Relaxed structures from a DFT study of S on O's site in HfO2 (P21/c)

They can include metastable forms and reference structures, such as a clean host or a free molecule. Learned potentials proposed many of the starting structures, and made any amorphous part.

A periodic cell (Hf48O95S), relaxed in HSE06:
144
Lattice="-4.2489 10.3633 -5.2169 4.2489 10.3633 5.2169 11.0918 -5.1816 -5.2374" pbc="T T T"
Hf 7.761 5.437 -8.98
O 6.151 6.513 -7.938
O 6.662 3.856 -7.749
O 6.646 9.036 -7.713
O 8.433 0.879 -7.044
O 3.373 6.009 -7.026
O 8.448 5.994 -7.02
O 8.47 11.236 -7.014
Hf 5.104 4.954 -6.756
Hf 5.085 10.151 -6.738
Hf 7.285 2.402 -6.326
Hf 2.232 7.495 -6.301
Hf 7.311 7.547 -6.332
O 9.032 3.444 -6.068
O -1.006 8.404 -6.118
O 9.036 8.623 -6.069
O 9.017 -1.712 -6.041
O 3.913 3.439 -6.014
O 3.938 8.609 -6.042
O 10.834 1.292 -5.352
O 10.841 6.438 -5.357
O 10.863 11.627 -5.36
O 10.757 -3.864 -5.321
O 5.733 1.263 -5.34
O 0.663 6.388 -5.312
O 5.743 6.43 -5.336
O 0.665 11.591 -5.317
O 5.738 11.622 -5.335
O 6.219 3.922 -5.119
O 1.189 9.076 -5.105
O 6.229 9.11 -5.111
O 8.044 1.739 -4.431
O 2.96 6.884 -4.408
O 8.04 6.913 -4.424
O 2.945 12.096 -4.404
O 8.043 12.097 -4.423
Hf 9.768 2.818 -4.158
Hf -0.456 7.969 -4.15
Hf 9.764 7.985 -4.159
O -2.352 12.349 -4.186
Hf 9.771 13.184 -4.164
Hf 9.73 -2.381 -4.109
Hf 4.645 2.79 -4.13
Hf 4.67 7.984 -4.139
Hf -0.504 13.177 -4.114
Hf 4.661 13.164 -4.136
Hf 6.892 0.222 -3.729
Hf 11.979 0.253 -3.681
Hf 1.758 5.393 -3.689
Hf 6.871 5.397 -3.709
Hf 11.991 5.399 -3.71
Hf 1.771 10.584 -3.684
Hf 6.879 10.582 -3.704
Hf 11.958 10.587 -3.73
Hf 6.869 15.748 -3.706
O -1.599 9.545 -3.49
O 8.604 -0.831 -3.429
O 3.47 4.3 -3.407
O 8.593 4.324 -3.439
O 3.495 9.5 -3.429
O 8.599 9.503 -3.436
O 3.488 14.677 -3.431
O 8.591 14.674 -3.426
O 5.307 1.296 -2.714
O 10.411 1.356 -2.725
O 0.182 6.533 -2.721
O 5.303 6.503 -2.724
O 10.417 6.523 -2.739
O 0.179 11.699 -2.725
O 5.309 11.691 -2.724
O 10.397 11.707 -2.743
O 5.301 16.849 -2.723
O 5.892 -1.412 -2.546
O 5.78 3.826 -2.509
O 0.624 3.916 -2.488
O 10.901 3.858 -2.518
O 0.678 9.035 -2.51
O 5.795 9.016 -2.505
O 10.902 9.033 -2.525
O 0.661 14.191 -2.511
O 5.792 14.192 -2.496
O 7.596 0.849 -1.799
O 2.489 6.044 -1.792
O 7.608 6.037 -1.812
O 12.731 6.053 -1.816
O 2.494 11.222 -1.802
O 7.604 11.216 -1.793
O 2.465 16.336 -1.787
Hf 4.453 -0.324 -1.505
Hf -0.959 5.029 -1.525
Hf 4.214 4.959 -1.528
Hf 9.335 4.969 -1.542
Hf 4.223 10.143 -1.536
Hf 9.334 10.147 -1.538
Hf -0.9 10.154 -1.538
Hf -0.888 15.344 -1.529
Hf 4.22 15.314 -1.528
S 2.235 0.494 -1.262
Hf 6.448 2.379 -1.078
Hf 11.557 2.396 -1.092
Hf 6.441 7.546 -1.094
Hf 1.318 7.574 -1.092
Hf 11.556 7.562 -1.108
Hf 1.316 12.737 -1.092
Hf 6.435 12.731 -1.075
Hf 1.367 17.913 -1.105
Hf 1.17 2.597 -0.997
O 3.008 3.451 -0.806
O 8.168 3.453 -0.82
O 13.272 3.482 -0.835
O 3.052 8.633 -0.819
O 8.164 8.624 -0.821
O 3.053 13.795 -0.826
O 4.867 6.431 -0.119
O 9.982 6.435 -0.131
O 4.87 11.6 -0.12
O 5.334 3.918 0.096
O 10.47 3.928 0.1
O 0.238 9.123 0.104
O 5.363 9.093 0.095
O 10.467 9.118 0.081
O 0.237 14.294 0.101
O 5.355 14.262 0.123
O 0.228 19.469 0.097
O 0.165 4.01 0.15
O 2.03 6.946 0.821
O 7.172 6.907 0.813
O 12.255 6.932 0.816
O 2.046 12.106 0.805
O 2.049 17.302 0.823
O 7.165 12.073 0.861
Hf 3.776 7.971 1.079
Hf 8.906 7.972 1.066
Hf 3.766 13.177 1.081
Hf 6.002 5.377 1.515
Hf 6 10.525 1.488
O 2.652 4.416 1.776
O 2.626 9.523 1.788
O 7.786 9.521 1.798
O 2.595 14.706 1.787
O 4.45 6.495 2.491
O 4.43 11.746 2.473
O 4.882 8.953 2.662
Hf 3.391 10.173 3.683

A periodic cell (Hf48O95S, charge +1, net moment 1 μB), relaxed in HSE06:
144
Lattice="-4.2489 10.3633 -5.2169 4.2489 10.3633 5.2169 11.0918 -5.1816 -5.2374" pbc="T T T"
Hf 7.563 5.166 -8.88
O 6.075 6.458 -7.928
O 6.599 3.787 -7.707
O 6.606 9.063 -7.726
O 8.459 0.836 -7.024
O 3.33 6.03 -7.013
O 8.468 11.215 -7.035
O 8.389 5.882 -6.936
Hf 5.076 10.143 -6.755
Hf 5.04 4.969 -6.719
Hf 7.299 2.343 -6.291
Hf 2.184 7.567 -6.313
Hf 7.3 7.575 -6.349
O 9.044 3.414 -6.073
O 9.037 8.641 -6.077
O 9.065 -1.753 -6.039
O 3.891 3.448 -6.005
O -1.202 8.64 -6.027
O 3.908 8.635 -6.031
O 10.846 6.427 -5.364
O 10.948 -3.977 -5.345
O 5.73 1.244 -5.332
O 10.86 1.246 -5.348
O 5.727 6.438 -5.331
O 0.621 6.455 -5.333
O 5.716 11.609 -5.345
O 10.844 11.598 -5.348
O 0.628 11.665 -5.32
O 6.213 3.919 -5.115
O 1.101 9.132 -5.116
O 6.225 9.091 -5.128
O 8.044 1.72 -4.418
O 2.927 6.91 -4.409
O 8.039 6.919 -4.448
O 2.92 12.116 -4.416
O 8.009 12.058 -4.448
Hf 9.768 2.804 -4.155
Hf 9.762 7.986 -4.164
Hf 9.694 13.1 -4.159
Hf 9.776 -2.39 -4.133
Hf 4.647 2.8 -4.128
Hf -0.47 7.992 -4.146
Hf 4.657 7.975 -4.145
Hf 4.66 13.173 -4.142
Hf -0.198 13.27 -4.11
Hf 6.869 0.201 -3.706
Hf 12.026 0.239 -3.721
Hf 1.759 5.409 -3.702
Hf 6.875 5.401 -3.718
Hf 11.982 5.398 -3.719
Hf 1.788 10.576 -3.698
Hf 6.852 10.555 -3.705
Hf 11.98 10.562 -3.718
Hf 6.874 15.755 -3.712
O -1.658 9.543 -3.461
S -2.446 12.522 -3.53
O 8.58 -0.89 -3.439
O 3.463 4.302 -3.39
O 8.597 4.322 -3.449
O 3.496 9.502 -3.43
O 8.59 9.491 -3.436
O 3.507 14.705 -3.434
O 8.586 14.655 -3.422
O 5.302 1.33 -2.721
O 10.424 1.345 -2.746
O 0.19 6.516 -2.726
O 5.294 6.503 -2.721
O 10.424 6.52 -2.747
O 0.245 11.72 -2.718
O 5.301 11.692 -2.73
O 10.411 11.674 -2.738
O 5.31 16.888 -2.737
O 5.786 -1.328 -2.506
O 0.679 3.847 -2.505
O 5.784 3.843 -2.515
O 10.901 3.855 -2.529
O 0.657 9.028 -2.517
O 5.791 9.018 -2.51
O 10.904 9.021 -2.52
O 0.756 14.239 -2.497
O 5.795 14.2 -2.507
O 7.611 0.861 -1.824
O 2.484 6.025 -1.78
O 12.731 6.048 -1.827
O 7.617 6.057 -1.824
O 2.511 11.215 -1.796
O 7.613 11.233 -1.822
O 2.529 16.427 -1.799
O 2.475 0.874 -1.714
Hf 4.217 -0.197 -1.516
Hf -0.905 4.979 -1.524
Hf 4.216 4.971 -1.526
Hf 9.338 4.978 -1.549
Hf -0.875 10.128 -1.522
Hf 4.229 10.149 -1.526
Hf 9.33 10.141 -1.546
Hf 4.242 15.334 -1.532
Hf -0.885 15.355 -1.539
Hf 1.295 2.43 -1.149
Hf 6.475 2.381 -1.126
Hf 11.52 2.372 -1.122
Hf 1.33 7.564 -1.09
Hf 6.443 7.561 -1.099
Hf 11.563 7.557 -1.104
Hf 1.346 12.734 -1.074
Hf 6.436 12.728 -1.087
Hf 1.331 17.919 -1.084
O 8.188 3.447 -0.839
O 13.247 3.441 -0.839
O 3.059 8.63 -0.827
O 8.159 8.651 -0.81
O 3.064 13.818 -0.82
O 3.068 3.396 -0.741
O 9.995 6.442 -0.13
O 4.872 6.463 -0.112
O 4.871 11.622 -0.113
O 0.272 3.922 0.107
O 10.474 3.923 0.092
O 5.456 4.001 0.067
O 0.238 9.111 0.094
O 5.362 9.123 0.113
O 10.481 9.101 0.092
O 0.25 14.276 0.101
O 5.359 14.303 0.109
O 0.183 19.39 0.105
O 7.197 6.94 0.794
O 12.315 6.886 0.784
O 2.034 6.981 0.821
O 2.065 12.094 0.805
O 7.169 12.085 0.826
O 2.054 17.279 0.82
Hf 3.794 7.998 1.078
Hf 8.916 8.007 1.077
Hf 3.786 13.174 1.066
Hf 6.057 5.461 1.527
Hf 6.002 10.575 1.536
O 2.801 4.537 1.702
O 2.628 9.521 1.789
O 7.728 9.515 1.819
O 2.625 14.686 1.798
O 4.481 6.561 2.512
O 4.442 11.719 2.493
O 4.924 9.051 2.731
Hf 3.338 10.133 3.685

A periodic cell (Hf48O95S, charge +2), relaxed in HSE06:
144
Lattice="-4.2489 10.3633 -5.2169 4.2489 10.3633 5.2169 11.0918 -5.1816 -5.2374" pbc="T T T"
Hf 7.65 5.288 -8.892
O 6.145 6.496 -7.933
O 6.646 3.853 -7.718
O 6.654 9.02 -7.735
O 8.447 0.904 -7.059
O 8.508 6.104 -7.127
O 8.493 11.237 -7.066
O 3.359 6.007 -7.023
Hf 5.068 4.953 -6.728
Hf 5.091 10.142 -6.747
Hf 7.29 2.397 -6.3
Hf 2.233 7.504 -6.305
Hf 7.307 7.551 -6.322
O -1.076 8.499 -6.117
O 9.031 -1.705 -6.035
O 3.906 3.431 -6.008
O 9.005 3.504 -6.019
O 3.936 8.613 -6.047
O 9.015 8.658 -6.028
O 10.864 6.433 -5.354
O 10.844 11.588 -5.358
O 10.815 -3.873 -5.306
O 5.738 1.267 -5.332
O 10.844 1.268 -5.35
O 0.649 6.416 -5.326
O 5.744 6.431 -5.335
O 0.705 11.625 -5.335
O 5.725 11.619 -5.345
O 6.21 3.922 -5.11
O 1.173 9.09 -5.11
O 6.228 9.104 -5.117
O 8.067 6.87 -4.455
O -2.067 12.007 -4.539
O 8.03 12.051 -4.457
O 8.062 1.73 -4.437
O 2.954 6.898 -4.416
O 2.948 12.116 -4.404
Hf 9.763 7.983 -4.152
Hf 9.715 13.135 -4.151
Hf 9.733 -2.392 -4.121
Hf 4.641 2.791 -4.125
Hf 9.776 2.829 -4.149
Hf -0.465 7.968 -4.149
Hf 4.673 7.978 -4.146
Hf -0.341 13.232 -4.138
Hf 4.672 13.169 -4.137
Hf 6.908 0.226 -3.737
Hf 11.98 0.233 -3.698
Hf 1.762 5.411 -3.71
Hf 6.879 5.389 -3.706
Hf 12.004 5.397 -3.712
Hf 1.791 10.591 -3.687
Hf 6.865 10.564 -3.699
Hf 11.951 10.579 -3.734
Hf 6.864 15.751 -3.711
O 8.608 -0.843 -3.436
O 3.476 4.322 -3.431
O 8.589 4.307 -3.406
O -1.669 9.441 -3.391
O 3.496 9.5 -3.437
O 8.576 9.466 -3.399
O 3.499 14.699 -3.438
O 8.585 14.66 -3.414
O 5.308 1.3 -2.714
O 10.421 1.341 -2.736
O 0.182 6.542 -2.727
O 5.307 6.497 -2.729
O 10.443 6.517 -2.735
O 0.198 11.729 -2.746
O 5.307 11.69 -2.728
O 10.395 11.703 -2.735
O 5.303 16.868 -2.727
O 5.876 -1.391 -2.537
O 5.782 3.829 -2.509
O 0.613 3.93 -2.527
O 10.914 3.857 -2.523
O 5.788 9.01 -2.505
O 10.899 9.036 -2.517
O 0.672 9.053 -2.514
O 0.689 14.23 -2.516
O 5.794 14.196 -2.502
O 7.606 0.849 -1.811
O 2.484 6.036 -1.804
O 7.629 6.068 -1.814
O 12.766 6.079 -1.829
O 2.498 11.226 -1.809
O 7.607 11.235 -1.801
O 2.481 16.367 -1.797
Hf 4.214 4.976 -1.556
Hf 4.211 10.142 -1.554
Hf 4.49 -0.29 -1.497
Hf -0.967 5.037 -1.538
Hf 9.35 4.981 -1.538
Hf -0.893 10.155 -1.536
Hf 9.33 10.155 -1.534
Hf -0.897 15.32 -1.527
Hf 4.229 15.328 -1.537
Hf 6.494 2.391 -1.103
Hf 11.54 2.373 -1.113
Hf 1.165 2.611 -1.104
Hf 6.448 7.549 -1.101
Hf 1.317 7.57 -1.099
Hf 11.556 7.57 -1.105
Hf 1.327 12.739 -1.085
Hf 6.433 12.738 -1.085
Hf 1.349 17.899 -1.091
O 3.041 3.391 -0.871
O 8.185 3.468 -0.816
O 13.245 3.471 -0.836
O 3.046 8.631 -0.816
O 8.127 8.69 -0.753
O 3.056 13.81 -0.817
S 2.298 0.475 -0.533
O 4.881 6.443 -0.126
O 9.97 6.467 -0.118
O 4.865 11.601 -0.13
O 0.229 3.947 0.118
O 5.362 3.948 0.091
O 10.482 3.935 0.091
O 0.255 9.108 0.107
O 5.343 9.101 0.09
O 10.466 9.12 0.092
O 0.241 14.271 0.1
O 5.356 14.277 0.109
O 0.157 19.399 0.132
O 2.067 6.9 0.797
O 12.275 6.911 0.802
O 7.171 6.956 0.828
O 2.091 12.077 0.795
O 2.06 17.27 0.794
O 7.147 12.08 0.89
Hf 3.767 7.969 1.074
Hf 8.898 8.006 1.086
Hf 3.773 13.19 1.06
Hf 5.957 10.512 1.416
Hf 6.036 5.422 1.521
O 2.596 4.247 1.775
O 2.666 9.517 1.816
O 2.584 14.689 1.789
O 7.72 9.602 1.922
O 4.447 6.539 2.492
O 4.61 11.743 2.511
O 4.987 9.081 2.748
Hf 3.359 10.145 3.726

A periodic cell (Hf48O95S, charge +4), relaxed in HSE06:
144
Lattice="-4.2489 10.3633 -5.2169 4.2489 10.3633 5.2169 11.0918 -5.1816 -5.2374" pbc="T T T"
Hf 7.659 5.288 -9.045
O 6.32 6.458 -7.87
O 6.677 3.862 -7.759
O 6.548 9.074 -7.692
S 9.033 7.852 -7.57
O 8.513 11.228 -7.086
O 8.496 0.9 -7.05
O 3.382 6.072 -7.05
Hf 5.04 4.923 -6.755
Hf 4.994 10.191 -6.739
Hf 7.314 2.394 -6.328
Hf 2.179 7.557 -6.323
Hf 6.946 7.644 -6.198
O 8.951 8.687 -6.15
O 9.022 -1.719 -6.015
O 3.885 3.453 -6.03
O 9.003 3.613 -6.014
O 3.898 8.645 -6.007
O -1.226 8.727 -5.942
O 5.753 1.257 -5.379
O 10.82 6.447 -5.437
O 0.666 11.641 -5.383
O 10.868 -3.927 -5.342
O 10.83 1.277 -5.337
O 5.607 6.417 -5.294
O 0.587 6.464 -5.33
O 5.742 11.613 -5.337
O 10.903 11.671 -5.345
O 6.211 3.927 -5.147
O 1.107 9.12 -5.116
O 6.144 9.098 -5.057
O 8.102 6.759 -4.744
O 8.06 1.739 -4.464
O 8.068 12.034 -4.462
O 2.969 12.067 -4.468
O 2.885 6.893 -4.417
O -2.161 12.061 -4.321
Hf 9.733 -2.364 -4.151
Hf 4.641 2.792 -4.158
Hf 9.735 2.853 -4.154
Hf -0.283 13.054 -4.226
Hf 9.792 7.94 -4.133
Hf -0.444 7.983 -4.124
Hf 4.567 7.955 -4.062
Hf 4.67 13.174 -4.135
Hf 9.727 13.153 -4.148
Hf 6.859 0.226 -3.756
Hf 11.838 0.276 -3.711
Hf 1.747 5.367 -3.702
Hf 6.867 5.38 -3.718
Hf 12.013 5.389 -3.709
Hf 1.851 10.563 -3.74
Hf 6.856 10.581 -3.678
Hf 12.005 10.587 -3.694
Hf 6.862 15.76 -3.71
O 8.554 9.394 -3.48
O 8.568 -0.858 -3.439
O 3.459 4.265 -3.393
O 8.562 4.301 -3.398
O 3.483 9.47 -3.361
O 3.461 14.639 -3.392
O 8.591 14.662 -3.419
O -1.673 9.602 -3.269
O -1.92 14.34 -3.253
O 5.303 1.338 -2.761
O 10.426 6.521 -2.776
O 0.324 11.598 -2.779
O 10.424 11.695 -2.757
O 10.394 1.372 -2.73
O 0.196 6.487 -2.711
O 5.309 6.501 -2.714
O 5.302 11.693 -2.715
O 5.306 16.877 -2.731
O 0.584 14.223 -2.553
O 5.795 -1.326 -2.521
O 0.667 3.83 -2.48
O 5.804 3.863 -2.534
O 10.894 3.867 -2.523
O 0.722 8.954 -2.5
O 5.783 9.027 -2.477
O 10.899 9.021 -2.534
O 5.788 14.214 -2.504
O 7.603 0.907 -1.87
O 7.681 6.154 -1.93
O 7.638 11.245 -1.857
O 2.514 0.913 -1.789
O 2.531 6.031 -1.837
O 12.732 6.057 -1.847
O 2.536 11.236 -1.8
O 2.504 16.44 -1.829
Hf 4.238 -0.205 -1.558
Hf 9.338 10.143 -1.556
Hf -0.902 4.966 -1.524
Hf 4.235 4.959 -1.537
Hf 9.34 4.982 -1.541
Hf -0.66 10.043 -1.506
Hf 4.235 10.142 -1.484
Hf 4.228 15.332 -1.526
Hf -0.785 15.529 -1.488
Hf 1.325 2.399 -1.076
Hf 6.484 2.413 -1.146
Hf 11.547 2.388 -1.097
Hf 1.377 7.471 -1.075
Hf 6.457 7.566 -1.096
Hf 11.56 7.562 -1.102
Hf 1.363 12.741 -1.123
Hf 6.426 12.722 -1.094
Hf 1.398 17.961 -1.092
O 8.163 3.508 -0.801
O 13.267 3.454 -0.819
O 3.043 8.617 -0.782
O 8.148 8.684 -0.792
O 3.011 13.862 -0.79
O 3.032 3.502 -0.7
O 4.895 6.427 -0.113
O 10.008 6.441 -0.135
O 4.863 11.623 -0.098
O 0.222 3.938 0.143
O 5.407 3.918 0.079
O 10.486 3.913 0.099
O 0.298 9.08 0.108
O 5.352 9.103 0.129
O 10.474 9.104 0.077
O 0.147 14.309 0.088
O 5.335 14.284 0.105
O 0.221 19.465 0.079
O 2.124 6.747 0.788
O 7.228 6.863 0.755
O 12.326 6.876 0.78
O 7.196 12.044 0.77
O 2.033 12.096 0.777
O 2.078 17.304 0.822
Hf 3.799 7.975 1.069
Hf 8.911 7.997 1.067
Hf 3.777 13.16 1.087
Hf 6.052 5.399 1.493
Hf 6.008 10.582 1.533
O 2.602 9.46 1.804
O 7.696 9.45 1.845
O 2.598 14.662 1.824
O 4.435 6.489 2.486
O 4.433 11.689 2.503
O 4.917 9.011 2.718
Hf 3.342 10.144 3.665

A periodic cell (Hf48O95S, charge +5, net moment 1 μB), relaxed in HSE06:
144
Lattice="-4.2489 10.3633 -5.2169 4.2489 10.3633 5.2169 11.0918 -5.1816 -5.2374" pbc="T T T"
Hf 7.614 5.187 -9.003
O 6.67 3.841 -7.751
O 6.341 6.441 -7.841
S 8.891 7.782 -7.789
O 6.588 9.052 -7.7
O 8.503 11.204 -7.09
O 8.488 0.893 -7.036
O 3.381 6.068 -7.039
Hf 5.028 4.923 -6.739
Hf 5.016 10.176 -6.741
Hf 7.305 2.381 -6.308
Hf 2.183 7.565 -6.323
Hf 6.969 7.63 -6.16
O 9.031 8.617 -6.219
O 9.056 -1.735 -6.019
O 3.885 3.445 -6.021
O 8.996 3.614 -6.02
O 3.915 8.635 -6.009
O -1.231 8.721 -5.946
O 5.749 1.249 -5.366
O 10.837 6.427 -5.408
O 0.67 11.654 -5.378
O 10.963 -3.936 -5.319
O 10.831 1.276 -5.334
O 5.612 6.418 -5.274
O 0.59 6.475 -5.327
O 5.731 11.604 -5.334
O 10.891 11.646 -5.334
O 6.21 3.925 -5.143
O 1.104 9.136 -5.116
O 6.16 9.091 -5.06
O 8.106 6.754 -4.716
O 8.059 1.739 -4.451
O 8.049 12.026 -4.466
O 2.883 6.909 -4.406
O 2.933 12.104 -4.444
Hf -0.136 13.14 -4.272
Hf 9.746 -2.373 -4.151
Hf 9.736 2.857 -4.15
Hf 9.789 7.94 -4.15
Hf 9.699 13.121 -4.151
Hf 4.64 2.785 -4.15
Hf -0.444 7.982 -4.134
Hf 4.562 7.964 -4.058
Hf 4.671 13.177 -4.131
O -2.214 12.197 -4.023
Hf 6.867 0.214 -3.751
Hf 11.846 0.29 -3.718
Hf 1.75 5.379 -3.707
Hf 6.864 5.371 -3.702
Hf 12.013 5.392 -3.707
Hf 1.83 10.573 -3.72
Hf 6.848 10.577 -3.668
Hf 11.999 10.585 -3.691
Hf 6.869 15.757 -3.71
O 8.554 9.396 -3.484
O 8.594 -0.864 -3.442
O 3.458 4.27 -3.387
O 8.566 4.305 -3.398
O 3.476 9.5 -3.382
O 3.485 14.669 -3.405
O 8.604 14.664 -3.415
O -1.677 9.638 -3.289
O -1.823 14.322 -3.251
O 5.316 1.334 -2.753
O 10.429 6.525 -2.77
O 0.246 11.681 -2.757
O 10.398 1.366 -2.735
O 0.199 6.5 -2.709
O 5.301 6.503 -2.704
O 5.291 11.695 -2.709
O 10.418 11.692 -2.745
O 5.317 16.882 -2.729
O 0.626 14.243 -2.565
O 5.801 -1.324 -2.52
O 0.67 3.841 -2.491
O 5.803 3.857 -2.537
O 10.897 3.865 -2.526
O 0.704 8.982 -2.503
O 5.767 9.029 -2.476
O 10.904 9.023 -2.536
O 5.799 14.211 -2.504
O 7.617 0.88 -1.859
O 7.669 6.14 -1.906
O 7.634 11.244 -1.853
O 2.522 6.023 -1.827
O 12.742 6.058 -1.842
O 2.489 11.219 -1.792
O 2.518 16.447 -1.817
O 2.503 0.922 -1.718
Hf 4.235 -0.205 -1.552
Hf 4.24 4.983 -1.552
Hf 9.34 10.14 -1.558
Hf -0.909 4.983 -1.527
Hf 9.349 4.99 -1.539
Hf -0.676 10.053 -1.487
Hf 4.223 10.152 -1.482
Hf 4.243 15.337 -1.529
Hf -0.799 15.487 -1.476
Hf 6.523 2.403 -1.17
Hf 1.298 2.443 -1.128
Hf 11.538 2.383 -1.102
Hf 1.376 7.485 -1.077
Hf 6.459 7.577 -1.09
Hf 11.567 7.564 -1.105
Hf 6.423 12.722 -1.087
Hf 1.359 12.755 -1.102
Hf 1.383 17.948 -1.086
O 13.259 3.442 -0.827
O 8.192 3.484 -0.818
O 3.047 8.614 -0.79
O 8.155 8.686 -0.79
O 3.024 13.855 -0.804
O 3.049 3.48 -0.67
O 4.897 6.438 -0.103
O 10.019 6.447 -0.129
O 4.856 11.626 -0.095
O 0.261 3.932 0.144
O 10.491 3.913 0.099
O 5.468 3.961 0.05
O 0.296 9.074 0.107
O 5.351 9.116 0.135
O 10.491 9.102 0.077
O 0.17 14.298 0.09
O 5.34 14.294 0.103
O 0.191 19.431 0.081
O 2.124 6.756 0.787
O 7.229 6.901 0.77
O 12.35 6.865 0.779
O 2.04 12.105 0.786
O 7.182 12.053 0.795
O 2.066 17.319 0.835
Hf 3.805 7.975 1.075
Hf 8.923 8.007 1.071
Hf 3.775 13.167 1.075
Hf 6.078 5.44 1.512
Hf 6.004 10.579 1.545
O 2.612 9.469 1.805
O 2.609 14.681 1.818
O 7.704 9.474 1.852
O 4.433 6.493 2.5
O 4.437 11.707 2.509
O 4.922 9.018 2.728
Hf 3.34 10.137 3.667

A periodic cell (Hf48O95S, charge +6), relaxed in HSE06:
144
Lattice="-4.2489 10.3633 -5.2169 4.2489 10.3633 5.2169 11.0918 -5.1816 -5.2374" pbc="T T T"
Hf 7.597 5.169 -8.891
O 6.198 6.442 -7.855
O 6.645 3.838 -7.721
O 6.598 9.01 -7.703
O 8.687 6.492 -7.171
O 8.55 11.115 -7.152
O 8.464 0.869 -7.021
O 3.339 6.043 -7.029
Hf 4.983 4.911 -6.723
Hf 5.033 10.147 -6.742
Hf 7.284 2.369 -6.288
Hf 2.176 7.565 -6.325
Hf 6.904 7.561 -6.183
O 8.829 8.67 -6.151
O 8.991 3.574 -6.053
O 9.094 -1.772 -6.032
O 3.857 3.44 -5.999
O 3.927 8.605 -6.023
O -1.193 8.718 -5.976
O 5.741 1.243 -5.357
O 10.803 6.406 -5.365
O 0.684 11.664 -5.422
O 10.818 1.274 -5.329
O 5.579 6.381 -5.256
O 0.589 6.472 -5.331
O 5.735 11.591 -5.338
O 10.921 11.686 -5.313
O 6.2 3.916 -5.134
O 1.118 9.14 -5.13
O 6.152 9.071 -5.065
O 8.019 6.865 -4.565
O 8.071 11.981 -4.509
O 8.054 1.746 -4.436
O 2.877 6.912 -4.4
O 2.906 12.129 -4.441
Hf -0.035 13.179 -4.316
Hf 9.773 -2.382 -4.138
Hf 4.631 2.779 -4.142
Hf 9.742 2.85 -4.149
Hf -0.428 7.985 -4.14
Hf 4.56 7.965 -4.052
Hf 9.678 13.126 -4.144
Hf 4.665 13.168 -4.135
Hf 9.768 7.941 -4.037
Hf 6.882 0.199 -3.753
Hf 11.832 0.253 -3.741
Hf 1.741 5.384 -3.717
Hf 6.865 5.37 -3.681
Hf 12.004 5.377 -3.698
Hf 1.827 10.563 -3.74
Hf 6.836 10.564 -3.67
Hf 11.996 10.593 -3.678
Hf 6.855 15.752 -3.707
O 8.62 -0.863 -3.46
O 8.558 9.426 -3.452
O 3.425 4.239 -3.351
O 8.588 4.331 -3.418
O 3.476 9.505 -3.384
O -1.651 9.652 -3.4
O 8.572 14.633 -3.405
O 3.49 14.691 -3.428
O -1.902 13.599 -3.272
O 5.337 1.328 -2.769
O 0.236 11.662 -2.843
O 10.427 1.348 -2.737
O 0.192 6.498 -2.71
O 5.287 6.5 -2.686
O 10.442 6.516 -2.722
O 5.274 11.689 -2.715
O 10.41 11.699 -2.742
O 5.3 16.885 -2.728
O 0.606 14.329 -2.611
O 5.809 -1.327 -2.53
O 0.642 3.858 -2.538
O 5.787 3.851 -2.54
O 10.902 3.852 -2.526
O 0.682 8.982 -2.511
O 5.759 9.03 -2.472
O 10.904 9.021 -2.517
O 5.782 14.205 -2.514
O 7.626 0.847 -1.853
O 7.622 11.257 -1.859
S -1.541 12.951 -1.931
O 2.508 6.017 -1.825
O 12.764 6.047 -1.83
O 7.643 6.093 -1.846
O 2.453 11.223 -1.794
O 2.502 16.453 -1.804
O 2.527 0.959 -1.738
Hf 4.25 -0.191 -1.576
Hf 4.24 5.005 -1.56
Hf -0.922 4.986 -1.532
Hf 9.352 4.983 -1.527
Hf -0.737 10.044 -1.502
Hf 4.202 10.16 -1.486
Hf 9.328 10.154 -1.548
Hf 4.234 15.343 -1.534
Hf -0.734 15.618 -1.462
Hf 6.551 2.393 -1.204
Hf 1.301 2.481 -1.216
Hf 11.535 2.37 -1.108
Hf 1.356 7.488 -1.081
Hf 6.458 7.585 -1.085
Hf 11.586 7.557 -1.08
Hf 6.403 12.72 -1.088
Hf 1.327 12.754 -1.094
Hf 1.42 17.999 -1.07
O 13.276 3.405 -0.851
O 8.225 3.446 -0.843
O 3.025 8.621 -0.788
O 8.165 8.677 -0.801
O 2.979 13.863 -0.816
O 3.025 3.472 -0.583
O 4.887 6.45 -0.091
O 10.023 6.435 -0.11
O 4.831 11.631 -0.095
O 0.123 1.314 0.041
O 5.519 4 0.013
O 0.284 3.948 0.11
O 10.51 3.89 0.09
O 0.28 9.073 0.104
O 5.337 9.124 0.131
O 10.505 9.094 0.078
O 0.087 14.304 0.08
O 5.312 14.296 0.086
O 0.169 19.468 0.121
O 2.125 6.726 0.782
O 12.375 6.844 0.781
O 7.217 6.949 0.788
O 2.01 12.108 0.777
O 7.164 12.055 0.791
O 2.069 17.338 0.851
Hf 3.793 7.983 1.059
Hf 8.932 8.013 1.072
Hf 3.748 13.171 1.054
Hf 6.098 5.473 1.508
Hf 6.001 10.579 1.538
O 2.616 9.469 1.823
O 7.712 9.495 1.831
O 2.584 14.681 1.809
O 4.448 6.557 2.518
O 4.416 11.715 2.521
O 4.933 9.051 2.743
Hf 3.352 10.128 3.67
